Relaxed structures from a DFT study of interstitial H at the P core of the 90° Shockley partial in InP (F-43m)

They can include metastable forms and reference structures, such as a clean host or a free molecule. Learned potentials proposed many of the starting structures, and made any amorphous part.

The defect in the dipole's cell (HIn288P288, charge +3, net moment 2 μB), relaxed in r2SCAN:
577
Lattice="20.4103 -20.5032 0.021 22.9027 20.5032 -0.0398 0 0 16.707" pbc="T T T"
P 11.419 -10.689 0.013
P 21.134 -7.27 0.005
P 28.31 -7.257 0.007
In 8.957 -6.4 0.007
In 23.54 -6.413 0.006
In 30.716 -6.45 0.03
P 37.714 -3.934 -0.011
P 8.865 -3.838 0.005
P 23.672 -3.85 0.006
In 18.921 -2.995 0.001
In 26.079 -3.014 0.018
P 19.309 -0.454 0.002
P 3.584 -0.446 0.013
In 8.177 0.439 0.035
P 22.052 2.984 -0.002
P 15.006 3.103 -0.009
In 17.385 3.903 0.001
In 24.464 3.868 0.004
P 31.877 6.329 0.028
P 17.445 6.441 0.007
P 24.592 6.418 -0.003
In 34.307 7.23 -0.019
In 19.837 7.282 -0.003
In 27.008 7.268 -0.006
P 12.658 9.804 -0.013
P 19.849 9.83 0
P 27.054 9.825 -0.013
In 15.057 10.626 0.031
In 22.244 10.692 -0.014
In 29.476 10.667 -0.003
P 22.194 13.248 -0.026
P 29.447 13.232 -0.026
In 17.41 14.022 -0.011
In 24.597 14.099 -0.033
P 30.814 -3.873 0.053
In 31.889 3.75 0.113
P 15.024 13.171 0.082
In 14.546 0.596 0.202
In 33.222 -3.096 0.272
In 28.655 0.639 0.34
P 33.935 -0.618 0.868
In 12.043 0.634 1.432
P 36.007 -0.632 1.722
P 12.749 -3.723 1.942
In 12.675 -6.314 2.032
P 30.037 -0.518 2.045
In 40.887 0.448 2.019
P 11.437 3.064 2.006
In 6.757 3.901 2.026
In 13.801 3.966 2.045
In 9.067 7.301 2.035
P 20.86 16.639 2.043
In 23.244 17.507 2.034
P 22.886 20.056 2.019
P 17.64 -17.511 2.072
In 20.049 -16.649 2.078
P 19.921 -14.098 2.083
P 27.093 -14.061 2.071
In 15.037 -13.272 2.088
In 22.323 -13.241 2.083
P 15.039 -10.693 2.086
P 22.289 -10.687 2.086
P 29.454 -10.666 2.081
In 31.869 -9.898 2.092
In 10.221 -9.786 2.106
In 17.467 -9.833 2.091
In 24.686 -9.827 2.09
P 31.859 -7.362 2.099
P 17.515 -7.265 2.098
P 24.719 -7.272 2.091
P 10.239 -7.198 2.092
In 19.941 -6.416 2.096
In 27.119 -6.44 2.096
P 20.082 -3.854 2.104
P 27.211 -3.877 2.102
P 5.228 -3.834 2.089
In 29.599 -3.068 2.112
In 36.536 -3.142 2.088
In 7.649 -2.963 2.125
In 22.504 -2.986 2.098
In 15.278 -2.949 2.065
P 15.847 -0.45 2.146
P 22.846 -0.435 2.09
In 4.768 0.434 2.104
In 18.234 0.424 2.127
In 25.246 0.461 2.086
P 4.403 2.976 2.062
P 18.494 2.974 2.092
P 25.684 2.994 2.083
In 35.57 3.72 2.066
In 20.888 3.851 2.096
In 28.128 3.879 2.125
P 35.512 6.311 2.058
P 21.002 6.405 2.089
P 28.233 6.423 2.088
P 13.849 6.491 2.084
In 30.684 7.228 2.124
In 16.26 7.268 2.096
In 23.4 7.28 2.088
P 16.258 9.809 2.113
P 23.439 9.836 2.078
P 30.71 9.808 2.086
In 18.65 10.661 2.09
In 25.847 10.692 2.075
P 18.602 13.212 2.085
P 25.817 13.253 2.06
In 20.987 14.083 2.066
In 28.232 14.105 2.064
In 34.244 -6.547 2.214
P 7.229 -0.413 2.215
P 33.046 2.885 2.252
P 34.189 -4.008 2.394
In 32.363 0.429 2.628
P 12.182 -0.404 3.85
P 39.598 -0.44 4.03
In 37.12 0.427 3.965
P 13.864 -7.194 4.149
In 11.608 -2.912 4.092
In 1.153 0.434 4.136
In 28.818 0.42 4.104
P 14.908 2.979 4.124
P 36.869 2.966 4.133
P 7.919 3.125 4.143
In 39.308 3.838 4.115
In 10.306 3.975 4.098
P 10.266 6.502 4.123
P 29.51 13.297 4.147
In 24.586 14.086 4.147
P 24.454 16.642 4.127
In 19.661 17.523 4.117
P 21.241 -17.522 4.167
In 23.63 -16.651 4.17
P 16.285 -14.107 4.169
P 23.512 -14.103 4.173
In 18.705 -13.25 4.17
In 25.901 -13.244 4.171
P 11.426 -10.692 4.186
P 18.681 -10.691 4.173
P 25.86 -10.697 4.176
In 28.253 -9.867 4.174
In 13.839 -9.781 4.167
In 21.094 -9.836 4.175
P 21.14 -7.277 4.178
P 28.255 -7.328 4.184
In 30.668 -6.599 4.189
In 16.314 -6.38 4.185
In 23.544 -6.413 4.18
In 9.032 -6.283 4.183
P 30.651 -4.073 4.172
P 23.677 -3.854 4.181
P 37.727 -3.906 4.185
P 16.425 -3.814 4.197
P 9.059 -3.671 4.182
In 3.952 -3.007 4.169
In 18.891 -2.979 4.191
In 26.075 -2.988 4.187
P 3.561 -0.46 4.153
P 26.423 -0.44 4.154
In 14.639 0.421 4.205
In 21.729 0.44 4.218
P 29.35 2.942 4.191
P 22.07 2.984 4.179
In 17.311 3.829 4.172
In 24.484 3.866 4.179
P 31.882 6.346 4.236
P 17.41 6.384 4.182
P 24.608 6.423 4.171
In 19.806 7.247 4.176
In 34.316 7.226 4.155
In 12.668 7.303 4.172
In 27.022 7.292 4.18
P 12.652 9.836 4.177
P 19.836 9.8 4.173
P 27.078 9.854 4.162
In 15.066 10.614 4.207
In 22.23 10.673 4.168
In 29.504 10.715 4.166
P 22.187 13.23 4.154
In 17.412 14.042 4.177
P 19.309 -0.442 4.255
In 8.268 0.619 4.313
In 31.85 3.773 4.332
P 15.045 13.151 4.254
In 32.942 -3.131 4.462
P 32.261 -0.641 5.097
In 10.964 0.631 5.798
P 30.2 -0.641 5.967
P 36.157 -0.505 6.102
In 40.839 0.433 6.128
P 17.617 -17.52 6.247
P 5.218 -3.854 6.249
In 29.592 -3.134 6.245
In 7.635 -2.976 6.249
In 4.669 0.439 6.246
P 4.4 2.986 6.239
P 11.428 3.089 6.193
In 13.848 3.879 6.236
P 13.839 6.425 6.246
P 35.567 6.399 6.242
In 9.07 7.296 6.223
P 25.812 13.242 6.235
In 20.987 14.09 6.237
In 28.227 14.089 6.231
P 20.855 16.649 6.207
In 23.24 17.517 6.211
P 22.872 20.067 6.173
In 20.032 -16.66 6.254
P 19.91 -14.105 6.262
P 27.093 -14.06 6.269
In 15.082 -13.226 6.259
In 22.315 -13.249 6.264
P 15.058 -10.659 6.252
P 22.283 -10.693 6.267
P 29.457 -10.668 6.264
In 31.863 -9.872 6.29
In 10.223 -9.786 6.273
In 17.485 -9.82 6.261
In 24.68 -9.833 6.264
P 17.533 -7.26 6.259
P 24.712 -7.279 6.27
P 31.856 -7.333 6.299
P 10.237 -7.198 6.271
In 27.111 -6.45 6.273
In 19.956 -6.411 6.267
In 12.674 -6.319 6.258
P 20.1 -3.854 6.267
P 27.197 -3.895 6.273
P 12.738 -3.725 6.259
In 36.529 -3.053 6.253
In 22.52 -2.982 6.273
In 15.245 -2.925 6.304
P 7.068 -0.456 6.29
P 22.924 -0.441 6.281
In 18.078 0.432 6.324
In 25.33 0.461 6.272
P 18.473 2.971 6.264
P 25.68 3.001 6.265
In 20.88 3.842 6.263
In 35.653 3.842 6.261
In 6.761 3.902 6.262
In 28.118 3.859 6.253
P 20.997 6.399 6.263
P 28.231 6.414 6.262
In 16.241 7.246 6.271
In 23.399 7.269 6.259
In 30.663 7.263 6.298
P 16.254 9.79 6.29
P 23.438 9.827 6.254
P 30.705 9.833 6.261
In 18.647 10.645 6.26
In 25.847 10.683 6.251
P 18.609 13.195 6.253
In 34.252 -6.537 6.353
P 15.605 -0.379 6.414
P 33.23 2.936 6.413
P 34.212 -3.993 6.451
In 33.878 0.463 6.766
P 10.537 -0.473 8.064
In 37.386 0.399 8.143
In 29.116 0.446 8.188
P 21.237 -17.525 8.342
In 23.626 -16.655 8.349
In 25.9 -13.203 8.348
In 13.849 -9.805 8.347
In 28.281 -9.814 8.35
P 13.896 -7.23 8.327
P 37.721 -3.936 8.324
P 16.481 -3.845 8.35
In 3.977 -2.995 8.344
In 11.285 -2.953 8.261
P 39.772 -0.458 8.26
P 26.634 -0.431 8.274
In 1.141 0.427 8.323
P 36.894 2.929 8.325
P 7.942 2.995 8.322
P 29.393 2.981 8.311
P 15.005 3.104 8.345
In 10.285 3.944 8.296
In 24.477 3.863 8.35
In 39.307 3.852 8.308
P 10.259 6.474 8.307
In 34.317 7.244 8.334
In 12.666 7.267 8.332
P 12.657 9.802 8.342
P 27.056 9.823 8.342
In 22.243 10.694 8.34
P 29.447 13.234 8.329
P 22.194 13.25 8.329
In 17.412 14.02 8.336
In 24.597 14.101 8.323
P 24.47 16.659 8.301
In 19.664 17.49 8.302
P 16.289 -14.094 8.351
P 23.521 -14.1 8.351
In 18.708 -13.239 8.353
P 11.426 -10.677 8.366
P 18.681 -10.679 8.354
P 25.881 -10.656 8.352
In 21.095 -9.825 8.355
P 21.142 -7.265 8.359
P 28.31 -7.261 8.36
In 8.958 -6.399 8.362
In 16.339 -6.403 8.351
In 23.55 -6.402 8.359
In 30.712 -6.437 8.377
P 30.796 -3.87 8.364
P 8.865 -3.836 8.36
P 23.698 -3.84 8.359
In 18.928 -2.99 8.362
In 26.103 -2.961 8.353
P 19.323 -0.451 8.363
P 3.584 -0.446 8.368
In 8.177 0.439 8.389
In 21.74 0.437 8.353
P 22.06 2.983 8.354
In 31.874 3.788 8.441
In 17.383 3.906 8.356
P 17.444 6.444 8.361
P 24.596 6.416 8.351
P 31.889 6.361 8.378
In 19.835 7.285 8.352
In 27.015 7.265 8.351
P 19.848 9.833 8.354
In 15.059 10.618 8.377
In 29.476 10.67 8.353
P 15.028 13.161 8.418
In 33.205 -3.107 8.601
In 14.543 0.597 8.559
P 33.974 -0.639 9.174
In 12.04 0.635 9.789
P 36.027 -0.639 10.064
P 12.75 -3.721 10.296
P 30.07 -0.49 10.336
P 17.639 -17.51 10.426
In 20.047 -16.648 10.433
P 19.922 -14.096 10.437
P 27.092 -14.061 10.426
In 15.041 -13.268 10.44
In 22.324 -13.238 10.437
P 15.044 -10.689 10.44
P 22.293 -10.683 10.44
P 29.452 -10.665 10.437
In 31.866 -9.896 10.444
In 17.471 -9.828 10.444
In 24.69 -9.82 10.442
P 31.856 -7.359 10.447
P 24.729 -7.265 10.444
P 10.24 -7.196 10.447
In 19.951 -6.409 10.449
In 27.126 -6.419 10.442
In 12.676 -6.312 10.386
P 27.24 -3.857 10.438
P 5.227 -3.834 10.445
In 36.556 -3.147 10.427
In 22.53 -2.972 10.445
In 29.636 -3.036 10.441
In 15.279 -2.947 10.419
P 22.942 -0.43 10.428
In 25.388 0.444 10.366
In 40.879 0.447 10.367
P 4.403 2.976 10.417
P 18.494 2.978 10.445
P 25.704 2.99 10.425
P 11.435 3.065 10.361
In 35.568 3.722 10.409
In 28.153 3.837 10.416
In 6.756 3.902 10.381
In 20.889 3.854 10.443
In 13.8 3.968 10.4
P 35.519 6.315 10.409
P 21.002 6.408 10.442
P 28.244 6.396 10.432
P 13.849 6.492 10.439
In 9.066 7.302 10.39
In 16.258 7.271 10.45
In 23.401 7.281 10.437
P 23.439 9.837 10.431
P 30.712 9.811 10.441
In 18.648 10.663 10.443
In 25.849 10.691 10.429
P 18.6 13.214 10.437
P 25.817 13.252 10.415
In 20.985 14.085 10.42
In 28.231 14.105 10.419
P 20.856 16.641 10.395
In 23.242 17.508 10.388
P 22.88 20.057 10.372
In 10.223 -9.784 10.46
P 17.524 -7.26 10.452
P 20.104 -3.847 10.458
In 7.648 -2.963 10.48
P 15.848 -0.447 10.5
In 4.767 0.434 10.459
In 18.235 0.426 10.48
In 30.682 7.231 10.473
P 16.256 9.812 10.467
In 34.251 -6.577 10.552
P 7.229 -0.413 10.57
P 33.049 2.898 10.571
P 34.219 -4.044 10.693
In 32.406 0.426 10.868
P 12.181 -0.405 12.204
In 37.117 0.425 12.315
In 28.85 0.493 12.337
In 11.607 -2.912 12.445
P 39.595 -0.44 12.384
P 21.24 -17.521 12.521
In 23.63 -16.649 12.524
P 16.284 -14.108 12.523
P 23.513 -14.101 12.527
In 18.704 -13.249 12.524
In 25.901 -13.239 12.525
P 11.428 -10.693 12.539
P 18.684 -10.689 12.527
P 25.862 -10.691 12.53
In 28.254 -9.856 12.528
In 13.84 -9.78 12.519
In 21.097 -9.832 12.529
P 21.149 -7.272 12.532
P 28.256 -7.313 12.536
P 13.866 -7.193 12.502
In 30.67 -6.59 12.538
In 16.317 -6.378 12.536
In 23.554 -6.404 12.531
In 9.031 -6.284 12.537
P 30.675 -4.058 12.516
P 37.724 -3.908 12.539
P 16.431 -3.812 12.548
P 23.705 -3.844 12.532
P 9.058 -3.672 12.536
In 3.949 -3.007 12.523
In 18.898 -2.976 12.536
In 26.11 -2.981 12.525
P 3.558 -0.46 12.507
P 26.483 -0.43 12.509
In 1.148 0.435 12.489
In 21.759 0.435 12.53
P 14.908 2.98 12.477
P 22.074 2.983 12.524
P 29.358 2.982 12.543
P 36.859 2.963 12.483
P 7.92 3.126 12.497
In 17.31 3.833 12.524
In 39.302 3.836 12.469
In 24.485 3.867 12.502
In 10.306 3.976 12.453
P 17.408 6.388 12.537
P 24.611 6.422 12.518
P 10.266 6.503 12.478
In 19.805 7.25 12.528
In 34.32 7.225 12.505
In 12.667 7.306 12.527
In 27.03 7.279 12.514
P 12.651 9.839 12.531
P 19.834 9.803 12.527
P 27.081 9.844 12.512
In 22.228 10.674 12.52
In 29.504 10.711 12.52
P 22.184 13.231 12.508
P 29.51 13.294 12.502
In 17.411 14.04 12.53
In 24.584 14.086 12.5
P 24.451 16.642 12.481
In 19.659 17.522 12.471
P 19.33 -0.44 12.595
In 14.637 0.423 12.557
P 31.887 6.342 12.585
In 15.065 10.614 12.564
P 15.042 13.15 12.611
In 8.268 0.619 12.668
In 31.868 3.768 12.662
In 33.012 -3.202 12.761
P 32.487 -0.687 13.262
P 30.422 -0.717 14.034
In 10.963 0.631 14.152
P 36.192 -0.51 14.476
In 40.834 0.432 14.484
P 11.43 3.089 14.546
P 22.868 20.067 14.527
P 17.614 -17.52 14.6
In 20.03 -16.659 14.607
P 19.911 -14.104 14.616
P 27.094 -14.058 14.622
In 15.075 -13.233 14.613
In 22.316 -13.246 14.617
P 15.055 -10.666 14.605
P 22.287 -10.688 14.62
P 29.457 -10.663 14.616
In 31.863 -9.867 14.643
In 10.222 -9.791 14.626
In 17.482 -9.824 14.614
In 24.685 -9.823 14.617
P 17.531 -7.263 14.611
P 24.722 -7.265 14.625
P 10.236 -7.202 14.624
In 19.955 -6.413 14.617
In 27.122 -6.428 14.627
In 12.673 -6.321 14.611
P 5.217 -3.855 14.602
P 20.101 -3.855 14.615
P 27.23 -3.858 14.634
P 12.738 -3.727 14.611
In 29.657 -3.176 14.636
In 36.535 -3.062 14.616
In 7.634 -2.976 14.603
In 22.522 -2.985 14.612
P 7.068 -0.456 14.643
P 22.913 -0.441 14.62
In 4.668 0.439 14.599
In 25.3 0.489 14.568
P 4.401 2.987 14.591
P 18.474 2.971 14.613
P 25.658 3.016 14.614
In 20.882 3.841 14.606
In 35.643 3.826 14.616
In 6.761 3.904 14.615
In 13.849 3.879 14.589
In 28.086 3.866 14.589
P 13.839 6.426 14.599
P 20.998 6.398 14.613
P 28.228 6.416 14.614
P 35.558 6.385 14.596
In 16.241 7.25 14.627
In 30.667 7.25 14.649
In 9.071 7.299 14.576
In 23.4 7.267 14.606
P 23.438 9.824 14.605
P 30.705 9.822 14.615
In 18.645 10.647 14.616
In 25.847 10.679 14.599
P 18.605 13.197 14.61
P 25.811 13.239 14.586
In 20.984 14.09 14.592
In 28.226 14.088 14.584
P 20.849 16.649 14.565
In 23.236 17.517 14.565
P 31.857 -7.327 14.651
In 34.257 -6.539 14.717
In 15.245 -2.926 14.653
In 18.084 0.431 14.661
P 16.252 9.794 14.65
P 34.214 -3.995 14.819
P 15.609 -0.38 14.762
P 33.211 2.903 14.765
In 33.913 0.443 15.123
H 30.574 0.127 15.17
P 10.537 -0.474 16.417
In 37.393 0.4 16.524
In 11.285 -2.954 16.613
P 39.776 -0.458 16.622
In 10.286 3.944 16.649
P 21.237 -17.525 16.694
In 23.627 -16.654 16.701
P 16.286 -14.097 16.705
P 23.521 -14.099 16.703
In 18.706 -13.242 16.706
In 25.901 -13.202 16.701
P 18.678 -10.682 16.707
P 25.881 -10.654 16.706
In 13.844 -9.813 16.7
In 21.091 -9.83 16.708
In 28.281 -9.813 16.702
P 13.892 -7.237 16.68
In 16.334 -6.407 16.703
P 16.475 -3.849 16.7
In 3.976 -2.995 16.696
P 26.425 -0.443 16.669
In 1.141 0.427 16.675
In 21.717 0.442 16.687
P 36.889 2.928 16.684
P 7.943 2.996 16.675
P 29.348 3.017 16.683
In 39.305 3.85 16.663
P 10.26 6.474 16.659
In 12.667 7.268 16.685
P 24.47 16.658 16.652
In 19.66 17.488 16.663
